Relaxed structures: Pnma P2O5(100) on R-3c GaF3(10-14)

1 cell of P2O5(100) on 1 of GaF3(10-14), with [010] along [1-210]; the film is strained by +0.1% and −1.2% in the plane and +0.3% along its normal. The learned potential PET-MAD placed the film on the substrate, for up to three pairs of terminations. DFT then relaxed up to 6 Å on each side of the interface, with the rest of the substrate held and the rest of the film rigid, and the same atoms of each slab alone.

The interface (42 F, 14 Ga, 40 O and 16 P atoms), relaxed in r2SCAN+rVV10:
112
Lattice="4.8291 0 0 0 7.1002 0 0 0 51.2" pbc="T T F"
F 0.884 5.488 6.84
F 3.912 1.962 6.874
Ga 4.777 1.603 8.328
Ga 0.054 5.149 8.318
F 0.667 3.361 8.426
F 4.177 6.912 8.424
F 1.535 1.047 9.164
F 3.299 4.604 9.165
F 3.895 1.953 9.947
F 0.94 5.499 9.935
Ga 2.387 1.333 10.861
F 1.767 3.12 10.885
Ga 2.441 4.882 10.862
F 3.059 6.668 10.887
F 0.863 0.761 11.791
F 3.972 4.313 11.786
F 3.293 1.643 12.505
F 1.536 5.193 12.505
Ga 0 1.063 13.447
F 0.657 2.838 13.447
Ga 0 4.613 13.447
F 4.172 6.388 13.447
F 1.536 0.483 14.389
F 3.293 4.033 14.389
F 3.951 1.377 15.094
F 0.879 4.927 15.094
Ga 2.415 0.797 16.036
F 1.757 2.572 16.036
Ga 2.415 4.347 16.036
F 3.072 6.122 16.036
F 0.879 0.217 16.978
F 3.951 3.767 16.978
F 3.293 1.111 17.683
F 1.536 4.661 17.683
Ga 0 0.531 18.625
F 0.657 2.306 18.625
Ga 0 4.081 18.625
F 4.172 5.856 18.625
F 3.265 3.536 19.535
F 1.461 7.076 19.708
F 3.901 0.881 20.211
F 0.856 4.412 20.266
Ga 2.385 3.845 21.179
F 3.056 5.607 21.218
Ga 2.478 0.31 21.296
F 1.765 2.066 21.268
F 3.972 3.281 22.009
F 1.216 6.887 22.575
F 3.649 0.677 22.718
F 1.526 4.136 22.858
Ga 4.737 3.612 23.652
F 4.351 5.431 23.86
F 0.734 1.963 24.04
Ga 0.07 0.139 24.058
F 3.402 3.223 24.729
O 3.369 0.599 25.21
F 0.934 6.865 25.609
P 3.329 1.231 26.52
O 2.091 2.141 26.771
O 4.517 2.19 26.858
O 3.355 4.873 26.911
O 3.325 0.241 27.744
P 0.923 2.21 27.83
P 3.353 5.785 28.026
O 0.954 3.746 28.171
O 0.944 1.248 28.906
O 2.151 5.708 29.045
O 4.577 5.724 29.02
P 0.941 4.769 29.365
O 3.356 2.999 29.696
O 0.931 4.261 30.729
P 3.357 2.508 31.066
O 2.157 1.56 31.413
O 4.555 1.559 31.415
O 3.355 6.06 31.538
O 3.355 3.543 32.244
P 0.942 1.534 32.41
P 3.358 5.083 32.598
O 0.942 7.094 32.764
O 0.941 2.511 33.472
O 2.144 5.103 33.596
O 4.574 5.102 33.593
P 0.943 6.056 33.937
O 3.355 0.727 34.257
O 0.939 6.571 35.299
P 3.351 1.252 35.615
O 2.151 2.204 35.951
O 4.552 2.203 35.95
O 3.354 4.797 36.071
O 3.353 0.217 36.792
P 0.937 2.224 36.948
P 3.353 5.774 37.132
O 0.941 3.766 37.293
O 0.941 1.248 38.012
O 2.137 5.76 38.129
O 4.568 5.756 38.13
P 0.939 4.803 38.471
O 3.333 3.044 38.828
O 0.937 4.304 39.837
P 3.354 2.519 40.185
O 2.162 1.562 40.529
O 4.561 1.57 40.481
O 3.335 6.015 40.682
O 3.391 3.515 41.4
P 0.927 1.471 41.508
P 3.304 5.048 41.754
O 0.9 7.015 41.77
O 0.911 2.352 42.649
O 2.026 5.027 42.673
O 4.442 5.181 42.845
P 0.904 6.077 43.057
O 1.034 6.698 44.346

The strained slab of Pnma P2O5(100) alone (40 O and 16 P atoms), relaxed in r2SCAN+rVV10:
56
Lattice="4.8291 0 0 0 7.1002 0 0 0 33.6" pbc="T T F"
O 3.283 0.58 7.229
P 3.385 1.208 8.517
O 4.666 2.112 8.741
O 2.25 2.246 8.887
O 3.379 4.911 8.941
O 3.387 0.262 9.801
P 0.984 2.234 9.819
P 3.366 5.807 10.071
O 0.91 3.767 10.18
O 0.959 1.264 10.89
O 2.135 5.721 11.054
O 4.564 5.715 11.093
P 0.941 4.763 11.395
O 3.36 2.983 11.726
O 0.957 4.239 12.752
P 3.359 2.485 13.094
O 2.159 1.535 13.441
O 4.557 1.533 13.443
O 3.357 6.034 13.566
O 3.357 3.518 14.273
P 0.945 1.509 14.439
P 3.36 5.058 14.627
O 0.944 7.068 14.792
O 0.944 2.485 15.5
O 2.147 5.078 15.624
O 4.577 5.076 15.622
P 0.946 6.031 15.966
O 3.358 0.701 16.285
O 0.941 6.545 17.328
P 3.353 1.227 17.644
O 2.153 2.178 17.98
O 4.555 2.178 17.979
O 3.357 4.772 18.099
O 3.355 0.192 18.821
P 0.939 2.199 18.977
P 3.355 5.749 19.161
O 0.944 3.741 19.321
O 0.943 1.222 20.04
O 2.139 5.734 20.158
O 4.57 5.73 20.158
P 0.942 4.778 20.5
O 3.336 3.019 20.857
O 0.94 4.278 21.866
P 3.356 2.494 22.214
O 4.564 1.545 22.51
O 2.165 1.536 22.558
O 3.337 5.99 22.711
O 3.393 3.49 23.428
P 0.929 1.445 23.536
P 3.307 5.022 23.783
O 0.903 6.99 23.799
O 0.913 2.326 24.678
O 2.028 5.002 24.701
O 4.444 5.156 24.874
P 0.906 6.051 25.085
O 1.037 6.673 26.374
